Relaxed point defects in GdWGe (P4/nmm)

Each is one defect in a periodic cell, named by the atoms that it adds and removes. Nearby atoms may have rearranged, and its site needn't be the most stable one. Unless it was free, the lattice is the bulk crystal's, which may come from another functional.

One Gd vacancy (Gd15Ge16W16, net moment 115.9 μB), relaxed in r2SCAN:
47
Lattice="-7.8554 -7.8554 0 0 7.8554 7.8574 -15.7107 15.7107 15.7149" pbc="T T T"
Gd -6.873 -2.955 2.797
Gd -2.937 0.982 2.797
Gd -8.834 -0.979 5.07
Gd -4.912 2.943 5.07
Ge -10.8 0.982 6.045
Ge -6.873 0.982 6.04
Ge -6.873 4.909 6.045
Ge -2.946 4.91 6.012
W -12.743 0.982 7.881
W -8.828 0.982 7.86
W -6.873 2.937 7.86
W -10.8 2.963 7.854
W -8.855 4.908 7.854
W -4.892 4.908 7.854
W -6.873 6.851 7.881
W -2.944 6.856 7.854
Ge -12.763 2.948 9.687
Ge -8.786 2.894 9.686
Ge -8.84 6.871 9.687
Ge -4.907 6.871 9.687
Gd -10.801 4.91 10.631
Gd -14.729 4.918 10.654
Gd -10.81 8.837 10.654
Gd -6.873 8.837 10.659
Gd -16.66 6.906 12.906
Gd -12.798 6.906 12.906
Gd -12.798 10.768 12.906
Gd -8.834 10.798 12.928
Ge -18.657 8.837 13.902
Ge -14.729 12.766 13.902
Ge -10.801 12.765 13.87
Ge -14.729 8.837 13.967
W -20.629 8.837 15.717
W -16.715 8.837 15.738
W -18.658 10.819 15.711
W -14.729 10.823 15.738
W -16.71 12.766 15.711
W -12.747 12.766 15.711
W -14.729 14.738 15.717
W -10.803 14.711 15.711
Ge -20.672 10.75 17.544
Ge -16.695 10.803 17.544
Ge -16.641 14.78 17.544
Ge -12.816 14.78 17.544
Gd -18.656 12.765 18.488
Gd -20.623 14.732 20.785
Gd -16.66 18.624 20.763

One W vacancy (Gd16Ge16W15, net moment 123.7 μB), relaxed in r2SCAN:
47
Lattice="-7.8554 -7.8554 0 0 7.8554 7.8574 -15.7107 15.7107 15.7149" pbc="T T T"
Gd -6.861 -2.943 2.793
Gd -2.938 0.982 2.804
Gd -8.84 -0.97 5.064
Gd -4.91 2.929 5.118
Ge -10.813 0.982 6.042
Ge -6.88 4.91 6.049
Ge -2.939 4.91 6.049
Ge -6.886 0.982 6.093
W -12.765 0.982 7.857
W -8.835 0.982 7.861
W -10.804 2.943 7.857
W -6.863 2.936 7.857
W -8.837 4.91 7.857
W -4.91 4.907 7.854
W -6.871 6.876 7.857
W -2.948 6.876 7.857
Ge -12.765 2.934 9.673
Ge -8.838 2.952 9.666
Ge -8.836 6.867 9.666
Ge -4.91 6.885 9.673
Gd -10.818 8.837 10.596
Gd -14.717 4.907 10.651
Gd -10.813 4.907 10.651
Gd -6.881 8.837 10.661
Gd -16.69 6.885 12.921
Gd -12.765 6.866 12.911
Gd -12.765 10.809 12.911
Gd -8.84 10.789 12.921
Ge -14.717 8.837 13.899
Ge -14.735 12.764 13.907
Ge -10.795 12.764 13.907
Ge -18.644 8.837 13.95
W -16.695 8.837 15.718
W -18.666 10.791 15.715
W -14.726 10.799 15.715
W -16.693 12.765 15.715
W -12.765 12.767 15.712
W -14.719 14.739 15.715
W -10.811 14.739 15.715
Ge -20.62 10.814 17.48
Ge -16.692 10.808 17.523
Ge -16.694 14.722 17.523
Ge -12.765 14.716 17.48
Gd -18.668 12.767 18.508
Gd -14.712 16.693 18.454
Gd -20.62 14.746 20.833
Gd -16.69 18.644 20.779

One Ge vacancy (Gd16Ge15W16, net moment 124 μB), relaxed in r2SCAN:
47
Lattice="-7.8554 -7.8554 0 0 7.8554 7.8574 -15.7107 15.7107 15.7149" pbc="T T T"
Gd -6.873 -2.945 2.779
Gd -2.947 0.982 2.779
Gd -8.841 -0.985 5.058
Gd -4.906 2.949 5.058
Ge -10.816 0.982 6.045
Ge -6.873 0.982 6.029
Ge -6.873 4.925 6.045
Ge -2.946 4.91 6.02
W -12.843 0.982 7.829
W -8.84 0.982 7.847
W -6.873 2.949 7.847
W -6.873 6.951 7.829
W -10.802 2.942 7.853
W -8.833 4.911 7.853
W -4.913 4.911 7.853
W -2.947 6.877 7.853
Ge -8.839 2.948 9.668
Ge -12.757 2.953 9.665
Ge -8.845 6.866 9.665
Ge -4.902 6.866 9.665
Gd -14.729 4.909 10.637
Gd -10.8 8.837 10.637
Gd -6.873 8.837 10.642
Gd -10.801 4.91 10.657
Gd -8.841 10.804 12.916
Gd -16.632 6.934 12.961
Gd -12.825 6.934 12.961
Gd -12.825 10.741 12.961
Ge -18.641 8.837 13.902
Ge -14.729 12.75 13.902
Ge -10.801 12.765 13.878
W -20.617 8.837 15.704
W -16.615 8.837 15.686
W -14.729 10.723 15.686
W -18.655 10.797 15.71
W -16.689 12.764 15.71
W -12.769 12.764 15.71
W -14.729 14.726 15.704
W -10.8 14.733 15.71
Ge -20.618 10.803 17.525
Ge -16.7 10.809 17.522
Ge -16.695 14.727 17.525
Ge -12.763 14.727 17.525
Gd -14.729 16.693 18.425
Gd -18.656 12.765 18.514
Gd -20.617 14.725 20.773
Gd -16.632 18.596 20.818
